Relaxed structures from a DFT study of these cases:
- the reaction Al(acac)2* + Hacac(g) → Al(acac)3* + H* (on O) at a top Al atom (originally bonded to 3 O) on bare amorphous Al2O3
- the reaction Al(acac)3* + 3 H* (on O) → Al vacancy holding 3 H + Al(acac)3(g) at a top Al atom (originally bonded to 3 O) on bare amorphous Al2O3
- the reaction Al* + 3 Hacac(g) → Al vacancy holding 3 H + Al(acac)3(g) at a top Al atom (originally bonded to 3 O) on bare amorphous Al2O3
- a top Al atom (originally bonded to 3 O) carrying 2 acac (the surface has 2 H on its O atoms) on bare amorphous Al2O3
- a top Al atom (originally bonded to 3 O) carrying 3 acac (the surface has 3 H on its O atoms) on bare amorphous Al2O3

They can include metastable forms and reference structures, such as a clean host or a free molecule. Learned potentials proposed many of the starting structures, and made any amorphous part.

A slab (Al36C15H30O63), relaxed in r2SCAN+rVV10 with the first 52 atoms held:
144
Lattice="10.3634 0 0 -0.0736 10.699 0 0 0 30" pbc="T T F"
H 0.559 4.656 6
H 9.607 0.713 6.199
H 5.632 10.403 6.731
O 0.467 5.129 6.829
O 9.748 10.666 6.761
H 9.216 6.821 7.071
O 5.081 10.394 7.52
H 5.85 3.325 7.611
H 1.074 0.032 7.696
O 8.667 6.339 7.703
O 9.895 2.857 7.856
O 7.309 9.059 7.923
O 7.394 1.112 8.008
O 5.21 2.731 8.013
O 2.407 3.369 8.13
Al 9.449 4.684 8.081
Al 1.776 5.05 8.104
O 2.843 6.349 8.106
Al 8.641 10.293 8.097
O 1.708 0.529 8.281
Al 1.059 2.227 8.485
Al 5.694 1.061 8.626
O 7.882 4.029 8.639
O 9.609 8.793 8.656
Al 8.473 2.212 8.85
Al 5.698 9.097 8.78
Al 8.071 7.672 8.858
O 3.776 9.044 9.201
Al 3.864 3.176 9.336
O 0.419 4.942 9.326
O 9.387 0.712 9.424
Al 3.141 7.388 9.432
O 4.031 1.361 9.509
O 6.329 7.542 9.528
Al 2.936 10.63 9.5
O 5.972 10.427 9.972
Al 6.879 4.149 10.114
O 0.801 2.328 10.245
O 5.134 4.168 10.174
Al 10.305 8.272 10.16
O 1.593 7.613 10.329
O 9.011 7.104 10.36
O 7.605 2.534 10.503
O 2.728 4.054 10.619
Al 0.226 0.58 10.739
O 4.096 6.629 10.674
Al 0.954 4.024 10.781
O 1.936 10.629 10.955
O 7.274 5.504 11.122
Al 5.875 6.843 11.183
O 9.971 9.604 11.252
Al 4.009 4.947 11.604
Al 5.878 10.148 11.682
Al 8.948 6.005 11.775
Al 8.113 1.904 12.036
O 10.134 4.585 11.987
Al 1.852 7.178 12.054
O 9.797 1.376 12.182
O 6.253 8.419 12.165
O 7.282 0.374 12.434
O 0.111 7.315 12.483
O 2.486 5.631 12.622
O 5.225 5.952 12.635
O 4.382 10.55 12.599
Al 2.467 10.382 12.679
O 4.499 3.486 12.751
O 2.608 8.51 12.943
Al 10.072 8.977 12.896
O 2.24 1.422 13.375
O 7.527 2.835 13.38
O 8.505 5.702 13.515
O 0.781 10.195 13.574
Al 0.379 1.28 13.711
Al 6.888 8.402 13.824
O 8.546 9.026 13.781
Al 3.418 2.609 13.869
Al 5.913 3.211 13.851
Al 9.849 4.531 13.852
Al 7.902 10.697 14.052
O 0.036 2.941 14.336
Al 5.134 6.049 14.339
Al 4.878 0.047 14.359
Al 2.39 5.35 14.382
O 4.931 1.802 14.562
O 6.381 9.961 14.623
O 0.686 5.613 14.663
Al 2.819 8.325 14.732
O 9.213 0.886 14.82
O 2.91 3.846 14.93
O 6.057 4.642 14.902
O 3.552 6.655 14.907
O 6.484 7.089 14.853
Al 7.638 5.608 15.066
H 0.421 6.47 15.055
O 3.624 9.785 15.141
O 1.311 8.058 15.577
H 0.784 8.859 15.645
Al 9.191 2.499 15.702
O 8.723 4.265 15.721
O 8.861 6.609 16.103
H 8.643 7.495 16.398
O 7.645 1.921 16.611
H 2.271 0.416 16.714
H 5.073 1.202 16.942
O 0.082 2.078 16.916
H 6.084 10.515 16.962
H 4.982 7.577 17.152
O 0.495 4.869 17.284
Al 9.077 5.223 17.358
H 4.697 5.842 17.411
C 5.852 0.7 17.525
C 1.168 2.03 17.568
O 7.14 5.511 17.582
C 1.797 0.672 17.671
C 7.005 1.648 17.673
C 5.133 6.741 17.843
H 0.952 10.62 17.851
C 1.416 4.462 18.054
C 6.596 6.553 18.077
C 1.791 3.122 18.181
H 2.332 6.369 18.199
H 2.561 0.62 18.445
O 8.872 3.755 18.438
H 5.435 0.402 18.485
H 2.675 2.911 18.767
C 2.128 5.514 18.846
O 9.385 6.44 18.779
H 4.621 6.999 18.771
C 7.294 7.527 18.807
C 7.241 2.165 18.959
C 8.642 7.404 19.153
H 6.741 8.381 19.173
C 8.097 3.214 19.28
H 3.042 5.15 19.31
H 1.438 5.867 19.618
H 10.242 8.73 19.591
H 6.615 1.78 19.752
C 9.292 8.427 20.035
H 8.663 9.301 20.195
H 7.812 4.815 20.635
C 8.125 3.768 20.674
H 9.154 3.761 21.039
H 9.523 7.971 21.001
H 7.483 3.222 21.362

A slab (Al36C15H30O63), relaxed in r2SCAN+rVV10 with the first 52 atoms held:
144
Lattice="10.3634 0 0 -0.0736 10.699 0 0 0 30" pbc="T T F"
H 0.559 4.656 6
H 9.607 0.713 6.199
H 5.632 10.403 6.731
O 0.467 5.129 6.829
O 9.748 10.666 6.761
H 9.216 6.821 7.071
O 5.081 10.394 7.52
H 5.85 3.325 7.611
H 1.074 0.032 7.696
O 8.667 6.339 7.703
O 9.895 2.857 7.856
O 7.309 9.059 7.923
O 7.394 1.112 8.008
O 5.21 2.731 8.013
O 2.407 3.369 8.13
Al 9.449 4.684 8.081
Al 1.776 5.05 8.104
O 2.843 6.349 8.106
Al 8.641 10.293 8.097
O 1.708 0.529 8.281
Al 1.059 2.227 8.485
Al 5.694 1.061 8.626
O 7.882 4.029 8.639
O 9.609 8.793 8.656
Al 8.473 2.212 8.85
Al 5.698 9.097 8.78
Al 8.071 7.672 8.858
O 3.776 9.044 9.201
Al 3.864 3.176 9.336
O 0.419 4.942 9.326
O 9.387 0.712 9.424
Al 3.141 7.388 9.432
O 4.031 1.361 9.509
O 6.329 7.542 9.528
Al 2.936 10.63 9.5
O 5.972 10.427 9.972
Al 6.879 4.149 10.114
O 0.801 2.328 10.245
O 5.134 4.168 10.174
Al 10.305 8.272 10.16
O 1.593 7.613 10.329
O 9.011 7.104 10.36
O 7.605 2.534 10.503
O 2.728 4.054 10.619
Al 0.226 0.58 10.739
O 4.096 6.629 10.674
Al 0.954 4.024 10.781
O 1.936 10.629 10.955
O 7.274 5.504 11.122
Al 5.875 6.843 11.183
O 9.971 9.604 11.252
Al 4.009 4.947 11.604
Al 5.889 10.143 11.681
Al 8.947 6.008 11.782
Al 8.121 1.902 12.031
O 10.137 4.598 11.995
Al 1.859 7.173 12.054
O 9.8 1.368 12.182
O 6.264 8.417 12.169
O 7.293 0.371 12.43
O 0.12 7.315 12.488
O 2.491 5.627 12.634
O 5.221 5.954 12.627
O 4.393 10.547 12.592
O 4.501 3.48 12.736
Al 2.478 10.376 12.677
O 2.621 8.504 12.941
Al 10.08 8.976 12.896
O 2.252 1.419 13.367
O 7.543 2.818 13.389
O 8.505 5.731 13.53
O 0.792 10.195 13.569
Al 0.399 1.28 13.698
Al 5.92 3.203 13.826
Al 6.901 8.402 13.83
O 8.557 9.031 13.784
Al 3.427 2.608 13.86
Al 9.852 4.559 13.879
Al 7.993 0.004 14.049
O 0.054 2.946 14.297
Al 5.136 6.055 14.327
Al 4.888 0.046 14.35
Al 2.401 5.343 14.395
O 4.939 1.802 14.55
O 6.395 9.97 14.623
O 0.704 5.619 14.705
Al 2.828 8.327 14.732
O 9.237 0.884 14.836
O 2.925 3.835 14.938
O 6.054 4.635 14.858
O 3.559 6.653 14.919
O 6.472 7.095 14.856
Al 7.619 5.611 15.088
H 0.474 6.498 15.077
O 3.622 9.797 15.127
Al 9.206 2.521 15.649
O 1.313 8.055 15.562
H 0.777 8.848 15.638
O 8.793 4.29 15.675
O 8.799 6.629 16.167
H 8.528 7.482 16.509
H 2.312 0.732 16.604
O 7.655 2.015 16.579
H 5.102 1.333 16.896
O 0.111 2.287 16.904
H 6.04 10.597 16.914
H 4.745 4.283 17.237
O 7.087 5.203 17.316
Al 9.004 5.219 17.368
H 4.343 5.982 17.396
C 5.851 0.793 17.482
O 0.444 5.108 17.474
C 1.884 0.917 17.597
C 7.05 1.676 17.644
C 1.168 2.234 17.593
H 1.173 0.108 17.779
C 4.809 5.135 17.914
C 6.231 5.46 18.221
H 2.69 0.875 18.326
C 1.243 4.624 18.339
H 5.42 0.503 18.438
C 1.669 3.295 18.367
O 8.918 3.788 18.539
H 4.244 4.953 18.823
O 8.879 6.401 18.875
H 2.195 6.456 18.871
C 7.399 2.043 18.954
H 2.485 3.056 19.036
C 8.325 3.012 19.337
C 1.737 5.598 19.368
C 6.599 6.058 19.432
H 6.868 1.537 19.747
C 7.891 6.549 19.664
H 0.856 5.979 19.892
H 2.43 5.157 20.083
H 5.834 6.241 20.173
H 8.564 8.31 20.643
C 8.678 3.171 20.79
H 9.754 3.014 20.897
C 8.176 7.327 20.916
H 8.469 4.196 21.104
H 8.143 2.476 21.434
H 8.965 6.823 21.48
H 7.298 7.443 21.548

A slab (Al36C15H30O63), relaxed in r2SCAN+rVV10 with the first 52 atoms held:
144
Lattice="10.3634 0 0 -0.0736 10.699 0 0 0 30" pbc="T T F"
H 0.559 4.656 6
H 9.607 0.713 6.199
H 5.632 10.403 6.731
O 0.467 5.129 6.829
O 9.748 10.666 6.761
H 9.216 6.821 7.071
O 5.081 10.394 7.52
H 5.85 3.325 7.611
H 1.074 0.032 7.696
O 8.667 6.339 7.703
O 9.895 2.857 7.856
O 7.309 9.059 7.923
O 7.394 1.112 8.008
O 5.21 2.731 8.013
O 2.407 3.369 8.13
Al 9.449 4.684 8.081
Al 1.776 5.05 8.104
O 2.843 6.349 8.106
Al 8.641 10.293 8.097
O 1.708 0.529 8.281
Al 1.059 2.227 8.485
Al 5.694 1.061 8.626
O 7.882 4.029 8.639
O 9.609 8.793 8.656
Al 8.473 2.212 8.85
Al 5.698 9.097 8.78
Al 8.071 7.672 8.858
O 3.776 9.044 9.201
Al 3.864 3.176 9.336
O 0.419 4.942 9.326
O 9.387 0.712 9.424
Al 3.141 7.388 9.432
O 4.031 1.361 9.509
O 6.329 7.542 9.528
Al 2.936 10.63 9.5
O 5.972 10.427 9.972
Al 6.879 4.149 10.114
O 0.801 2.328 10.245
O 5.134 4.168 10.174
Al 10.305 8.272 10.16
O 1.593 7.613 10.329
O 9.011 7.104 10.36
O 7.605 2.534 10.503
O 2.728 4.054 10.619
Al 0.226 0.58 10.739
O 4.096 6.629 10.674
Al 0.954 4.024 10.781
O 1.936 10.629 10.955
O 7.274 5.504 11.122
Al 5.875 6.843 11.183
O 9.971 9.604 11.252
Al 4.009 4.947 11.604
Al 5.903 10.141 11.68
Al 8.946 6.019 11.793
Al 8.118 1.893 12.021
O 10.119 4.59 12.013
Al 1.874 7.181 12.046
O 9.803 1.369 12.19
O 6.281 8.414 12.152
O 7.317 0.352 12.428
O 0.148 7.326 12.495
O 2.478 5.628 12.626
O 5.214 5.946 12.631
O 4.408 10.541 12.594
O 4.514 3.467 12.719
Al 2.494 10.375 12.664
O 2.646 8.51 12.927
Al 10.093 8.982 12.894
O 2.269 1.406 13.326
O 7.505 2.816 13.345
O 8.525 5.862 13.552
O 0.806 10.194 13.579
Al 0.421 1.289 13.693
Al 3.433 2.593 13.821
Al 5.906 3.193 13.842
Al 6.929 8.395 13.805
O 8.583 9.039 13.803
Al 9.82 4.536 13.918
Al 8.01 0.013 14.059
O 0.152 2.93 14.337
Al 5.116 6.058 14.332
Al 4.901 0.031 14.355
Al 2.385 5.327 14.378
O 4.93 1.788 14.558
O 6.414 9.964 14.615
Al 2.844 8.32 14.712
O 0.699 5.6 14.784
O 6.454 7.1 14.815
O 9.256 0.897 14.86
O 2.947 3.828 14.892
O 6.005 4.625 14.903
O 3.535 6.643 14.916
H 0.53 6.548 14.99
Al 7.589 5.516 15.06
O 3.643 9.774 15.139
O 8.74 4.23 15.404
O 1.297 8.061 15.508
H 0.761 8.858 15.529
Al 9.199 2.555 15.66
H 1.615 0.804 16.142
H 3.059 1.789 16.501
O 7.611 1.997 16.535
O 7.938 6.344 16.677
H 7.518 7.21 16.663
C 2.09 1.46 16.871
H 9.647 10.17 16.933
H 5.241 0.886 17.015
H 6.408 10.347 16.985
O 10.326 2.511 17.107
C 1.228 2.629 17.234
C 6.107 0.496 17.56
C 7.121 1.598 17.637
H 1.852 6.923 17.551
C 1.882 3.772 17.725
H 2.96 3.759 17.657
H 2.267 0.859 17.77
H 0.724 9.678 17.817
C 10.031 9.917 17.932
C 1.289 4.968 18.102
O 9.733 7.585 18.085
Al 8.841 5.918 18.171
O 8.012 4.283 18.306
O 0.022 5.063 18.27
H 3.187 5.97 18.252
C 2.123 6.188 18.318
C 9.305 8.723 18.447
H 5.775 0.166 18.543
H 9.961 0.102 18.553
C 7.445 2.103 18.905
C 7.976 3.364 19.181
H 1.883 6.639 19.285
C 8.19 8.875 19.292
O 7.847 6.557 19.582
H 7.878 9.872 19.564
H 7.16 1.501 19.758
C 7.542 7.781 19.845
H 5.515 7.508 20.395
H 9.516 3.929 20.509
C 8.456 3.669 20.57
C 6.417 7.96 20.813
H 7.931 4.54 20.965
H 6.227 9.007 21.038
H 8.338 2.821 21.241
H 6.643 7.421 21.736

A slab (Al36C15H30O63), relaxed in r2SCAN+rVV10 with the first 52 atoms held:
144
Lattice="10.3634 0 0 -0.0736 10.699 0 0 0 30" pbc="T T F"
H 0.559 4.656 6
H 9.607 0.713 6.199
H 5.632 10.403 6.731
O 0.467 5.129 6.829
O 9.748 10.666 6.761
H 9.216 6.821 7.071
O 5.081 10.394 7.52
H 5.85 3.325 7.611
H 1.074 0.032 7.696
O 8.667 6.339 7.703
O 9.895 2.857 7.856
O 7.309 9.059 7.923
O 7.394 1.112 8.008
O 5.21 2.731 8.013
O 2.407 3.369 8.13
Al 9.449 4.684 8.081
Al 1.776 5.05 8.104
O 2.843 6.349 8.106
Al 8.641 10.293 8.097
O 1.708 0.529 8.281
Al 1.059 2.227 8.485
Al 5.694 1.061 8.626
O 7.882 4.029 8.639
O 9.609 8.793 8.656
Al 8.473 2.212 8.85
Al 5.698 9.097 8.78
Al 8.071 7.672 8.858
O 3.776 9.044 9.201
Al 3.864 3.176 9.336
O 0.419 4.942 9.326
O 9.387 0.712 9.424
Al 3.141 7.388 9.432
O 4.031 1.361 9.509
O 6.329 7.542 9.528
Al 2.936 10.63 9.5
O 5.972 10.427 9.972
Al 6.879 4.149 10.114
O 0.801 2.328 10.245
O 5.134 4.168 10.174
Al 10.305 8.272 10.16
O 1.593 7.613 10.329
O 9.011 7.104 10.36
O 7.605 2.534 10.503
O 2.728 4.054 10.619
Al 0.226 0.58 10.739
O 4.096 6.629 10.674
Al 0.954 4.024 10.781
O 1.936 10.629 10.955
O 7.274 5.504 11.122
Al 5.875 6.843 11.183
O 9.971 9.604 11.252
Al 4.009 4.947 11.604
Al 5.92 10.132 11.681
Al 8.931 6.024 11.792
Al 8.113 1.888 12.012
O 10.112 4.589 11.997
Al 1.86 7.173 12.05
O 9.806 1.373 12.193
O 6.301 8.411 12.167
O 7.323 0.353 12.442
O 0.134 7.331 12.496
O 2.468 5.624 12.636
O 5.212 5.952 12.638
O 4.424 10.533 12.582
O 4.492 3.486 12.724
Al 2.526 10.361 12.664
O 2.622 8.509 12.927
Al 10.083 8.988 12.902
O 2.321 1.399 13.317
O 7.489 2.879 13.255
O 8.53 5.847 13.549
Al 0.5 1.297 13.623
O 0.79 10.218 13.585
Al 5.916 3.237 13.801
Al 6.924 8.399 13.84
O 8.582 9.062 13.83
Al 3.453 2.608 13.86
Al 9.815 4.538 13.862
Al 7.988 0.021 14.086
Al 4.897 0.052 14.348
O 0.281 2.938 14.27
Al 5.136 6.067 14.348
Al 2.39 5.33 14.397
O 4.971 1.807 14.544
O 6.394 9.974 14.639
Al 2.823 8.327 14.717
O 0.686 5.569 14.772
O 6.47 7.097 14.845
O 9.117 0.999 14.932
O 2.963 3.839 14.935
O 6.032 4.633 14.904
O 3.538 6.659 14.915
H 0.467 6.489 15.031
Al 7.638 5.517 15.103
O 3.591 9.818 15.084
O 8.72 4.109 15.328
O 1.277 8.073 15.518
Al 9.482 2.6 15.589
H 0.756 8.88 15.564
H 1.964 1.053 16.267
H 8.148 7.378 16.411
O 8.372 6.443 16.488
H 6.851 1.907 17.108
O 10.257 2.36 17.144
H 5.412 2.9 17.063
C 2.11 1.525 17.244
H 3.142 1.861 17.32
H 4.489 7.802 17.342
C 1.135 2.638 17.453
H 4.917 9.523 17.477
H 1.357 6.948 17.626
C 6.136 2.445 17.743
H 7.242 10.061 17.709
O 7.304 4.477 17.792
C 1.561 3.847 17.948
C 5.007 8.547 17.949
H 0.347 9.468 17.914
H 1.929 0.743 17.988
C 7.478 9.047 17.999
H 9.565 0.066 18.053
H 2.628 3.956 18.082
C 6.427 8.118 18.138
C 0.769 5.001 18.193
O 9.877 4.973 18.151
Al 8.291 5.977 18.319
H 5.65 1.726 18.4
C 8.783 8.746 18.408
C 6.859 3.519 18.496
C 1.489 6.281 18.487
O 6.617 6.904 18.452
C 9.829 9.814 18.461
H 2.553 6.117 18.647
O 9.157 7.579 18.764
H 4.511 8.567 18.924
H 1.037 6.782 19.341
H 10.138 9.956 19.5
C 7.021 3.44 19.883
O 8.199 5.477 20.116
H 6.613 2.588 20.406
C 7.682 4.428 20.62
C 7.807 4.298 22.107
H 8.862 4.358 22.384
H 7.381 3.371 22.483
H 7.308 5.147 22.579

A slab (Al36C15H30O63), relaxed in r2SCAN+rVV10 with the first 52 atoms held:
144
Lattice="10.3634 0 0 -0.0736 10.699 0 0 0 30" pbc="T T F"
H 0.559 4.656 6
H 9.607 0.713 6.199
H 5.632 10.403 6.731
O 0.467 5.129 6.829
O 9.748 10.666 6.761
H 9.216 6.821 7.071
O 5.081 10.394 7.52
H 5.85 3.325 7.611
H 1.074 0.032 7.696
O 8.667 6.339 7.703
O 9.895 2.857 7.856
O 7.309 9.059 7.923
O 7.394 1.112 8.008
O 5.21 2.731 8.013
O 2.407 3.369 8.13
Al 9.449 4.684 8.081
Al 1.776 5.05 8.104
O 2.843 6.349 8.106
Al 8.641 10.293 8.097
O 1.708 0.529 8.281
Al 1.059 2.227 8.485
Al 5.694 1.061 8.626
O 7.882 4.029 8.639
O 9.609 8.793 8.656
Al 8.473 2.212 8.85
Al 5.698 9.097 8.78
Al 8.071 7.672 8.858
O 3.776 9.044 9.201
Al 3.864 3.176 9.336
O 0.419 4.942 9.326
O 9.387 0.712 9.424
Al 3.141 7.388 9.432
O 4.031 1.361 9.509
O 6.329 7.542 9.528
Al 2.936 10.63 9.5
O 5.972 10.427 9.972
Al 6.879 4.149 10.114
O 0.801 2.328 10.245
O 5.134 4.168 10.174
Al 10.305 8.272 10.16
O 1.593 7.613 10.329
O 9.011 7.104 10.36
O 7.605 2.534 10.503
O 2.728 4.054 10.619
Al 0.226 0.58 10.739
O 4.096 6.629 10.674
Al 0.954 4.024 10.781
O 1.936 10.629 10.955
O 7.274 5.504 11.122
Al 5.875 6.843 11.183
O 9.971 9.604 11.252
Al 4.009 4.947 11.604
Al 5.947 10.151 11.711
Al 8.944 6.009 11.793
Al 8.145 1.888 12.043
O 10.081 4.539 11.972
Al 1.778 7.203 12.035
O 9.831 1.325 12.214
O 6.297 8.401 12.167
O 2.342 5.654 12.477
O 0.054 7.324 12.494
O 7.258 0.425 12.608
O 5.281 5.863 12.563
Al 2.516 10.277 12.648
O 4.412 10.491 12.605
O 2.716 8.419 12.883
Al 9.986 8.989 12.896
O 7.667 3.023 13.265
O 3.869 3.961 13.259
O 2.31 1.316 13.424
O 0.874 10.055 13.504
O 8.591 5.745 13.614
Al 0.476 1.117 13.723
Al 9.82 4.402 13.813
Al 6.899 8.332 13.842
O 8.523 9.027 13.869
Al 3.413 2.483 14.065
Al 2.513 5.039 14.125
Al 5.156 5.757 14.246
O 0.076 2.81 14.323
Al 7.919 0.057 14.368
Al 4.795 10.592 14.378
O 4.927 1.705 14.545
Al 6.444 2.747 14.503
O 0.796 5.355 14.63
Al 2.918 8.098 14.634
O 6.334 9.803 14.705
H 0.672 6.32 14.781
O 3.581 6.374 14.825
O 6.478 6.909 14.767
O 9.546 0.597 14.916
O 6.091 4.44 15.002
Al 7.601 5.479 15.053
O 3.643 9.577 15.133
O 2.651 3.581 15.282
H 0.835 8.658 15.347
O 7.411 1.576 15.403
Al 9.102 2.263 15.444
O 1.358 7.85 15.415
O 8.704 4.091 15.58
H 1.897 3.264 15.799
O 1.579 1.486 16.613
H 7.047 8.364 16.595
O 8.109 6.046 16.898
H 2.498 6.107 17.144
H 4.342 4.138 17.207
O 9.404 2.467 17.303
H 2.258 9.515 17.271
Al 8.771 4.279 17.41
C 8.645 7.166 17.364
C 7.757 8.356 17.42
H 8.329 9.283 17.443
C 1.377 0.686 17.523
O 6.993 3.685 17.535
O 0.147 4.935 17.5
H 4.729 2.502 17.647
H 3.429 0.102 17.685
C 0.488 6.121 17.766
C 9.942 7.212 17.808
C 2.371 10.397 17.911
C 4.707 3.523 18.035
C 1.935 6.338 18.052
H -0.031 8.175 18.104
C 9.431 1.439 18.164
C 0.128 0.601 18.263
H 7.347 1.133 18.303
H 2.156 7.36 18.349
H 7.158 8.291 18.337
C 6.091 3.951 18.386
H 2.252 5.633 18.825
H 4.015 3.596 18.871
C 8.198 1.253 18.981
H 2.296 10.095 18.957
H -0.027 10.51 19.001
O 8.719 4.6 19.254
H 8.283 0.382 19.629
H 7.999 2.137 19.59
C 6.382 4.594 19.602
C 7.694 4.855 19.983
H 5.578 4.817 20.289
H 8.528 6.39 21.18
C 8 5.444 21.324
H 8.682 4.782 21.861
H 7.106 5.612 21.92

A slab (Al36C15H30O63), relaxed in r2SCAN+rVV10 with the first 52 atoms held:
144
Lattice="10.3634 0 0 -0.0736 10.699 0 0 0 30" pbc="T T F"
H 0.559 4.656 6
H 9.607 0.713 6.199
H 5.632 10.403 6.731
O 0.467 5.129 6.829
O 9.748 10.666 6.761
H 9.216 6.821 7.071
O 5.081 10.394 7.52
H 5.85 3.325 7.611
H 1.074 0.032 7.696
O 8.667 6.339 7.703
O 9.895 2.857 7.856
O 7.309 9.059 7.923
O 7.394 1.112 8.008
O 5.21 2.731 8.013
O 2.407 3.369 8.13
Al 9.449 4.684 8.081
Al 1.776 5.05 8.104
O 2.843 6.349 8.106
Al 8.641 10.293 8.097
O 1.708 0.529 8.281
Al 1.059 2.227 8.485
Al 5.694 1.061 8.626
O 7.882 4.029 8.639
O 9.609 8.793 8.656
Al 8.473 2.212 8.85
Al 5.698 9.097 8.78
Al 8.071 7.672 8.858
O 3.776 9.044 9.201
Al 3.864 3.176 9.336
O 0.419 4.942 9.326
O 9.387 0.712 9.424
Al 3.141 7.388 9.432
O 4.031 1.361 9.509
O 6.329 7.542 9.528
Al 2.936 10.63 9.5
O 5.972 10.427 9.972
Al 6.879 4.149 10.114
O 0.801 2.328 10.245
O 5.134 4.168 10.174
Al 10.305 8.272 10.16
O 1.593 7.613 10.329
O 9.011 7.104 10.36
O 7.605 2.534 10.503
O 2.728 4.054 10.619
Al 0.226 0.58 10.739
O 4.096 6.629 10.674
Al 0.954 4.024 10.781
O 1.936 10.629 10.955
O 7.274 5.504 11.122
Al 5.875 6.843 11.183
O 9.971 9.604 11.252
Al 4.009 4.947 11.604
Al 5.877 10.152 11.701
Al 8.926 6.039 11.791
Al 8.097 1.863 12.048
O 10.164 4.662 11.955
O 9.793 1.406 12.132
Al 1.817 7.176 12.061
O 6.275 8.41 12.143
O 0.07 7.336 12.522
O 7.194 0.418 12.566
O 5.211 5.948 12.627
O 4.349 10.53 12.58
O 4.53 3.482 12.746
O 2.447 5.622 12.653
Al 2.458 10.355 12.669
O 2.632 8.473 12.921
Al 9.996 9.026 12.918
O 2.2 1.457 13.297
O 7.61 2.867 13.431
O 0.81 10.179 13.53
Al 0.389 1.286 13.645
O 8.558 5.671 13.595
Al 3.401 2.603 13.804
Al 10 4.63 13.757
Al 6.877 8.384 13.82
O 8.492 9.08 13.841
Al 5.916 3.153 13.898
Al 7.802 0.063 14.32
O 10.296 3.006 14.281
Al 5.128 6.035 14.328
Al 4.801 0.014 14.353
Al 2.413 5.339 14.418
O 4.846 1.774 14.533
O 6.22 9.819 14.639
O 9.346 0.82 14.668
Al 2.799 8.316 14.702
O 0.714 5.6 14.817
O 6.482 7.038 14.816
O 2.862 3.794 14.913
O 5.989 4.614 14.919
O 3.553 6.649 14.928
Al 7.624 5.58 15.127
H 0.549 6.553 15.057
O 3.465 9.84 15.107
Al 8.757 2.482 15.168
O 7.27 1.421 15.532
O 1.253 8.01 15.482
H 0.729 8.813 15.537
O 8.334 4.099 15.87
H 0.67 0.382 16.203
O 8.63 6.669 16.226
H 6.758 1.516 16.341
H 1.59 1.886 16.272
H 9.033 9.459 16.382
H 7.432 8.874 16.811
C 1.111 1.11 16.885
H 4.051 2.409 16.856
O 9.427 2.316 17.071
C 9.007 7.463 17.139
C 8.478 8.871 17.122
H 1.868 0.626 17.497
C 0.055 1.766 17.698
O 6.771 2.84 17.727
Al 8.415 3.883 17.692
C 4.485 2.226 17.846
H 4.855 1.2 17.876
O 10.05 4.769 17.872
C 5.593 3.209 18.043
H 5.763 7.489 17.964
H 2.255 5.543 18.089
C 9.972 7.132 18.09
H 8.586 9.361 18.089
O 7.453 5.348 18.276
C 0.188 5.868 18.252
C 5.276 4.493 18.502
H 3.693 2.365 18.582
C 6.217 5.511 18.556
H 0.046 7.952 18.645
H 4.247 4.715 18.743
C 1.542 5.765 18.891
C 5.809 6.911 18.893
C 0.144 1.809 19.084
H 1.85 6.687 19.38
H 4.832 6.952 19.371
O 8.673 3.248 19.464
H 6.566 7.374 19.527
H 0.954 1.271 19.554
H 1.57 4.927 19.591
C 9.597 2.501 19.9
C 9.704 2.395 21.391
H 0.089 1.672 21.708
H 8.73 2.123 21.799
H 9.953 3.378 21.799
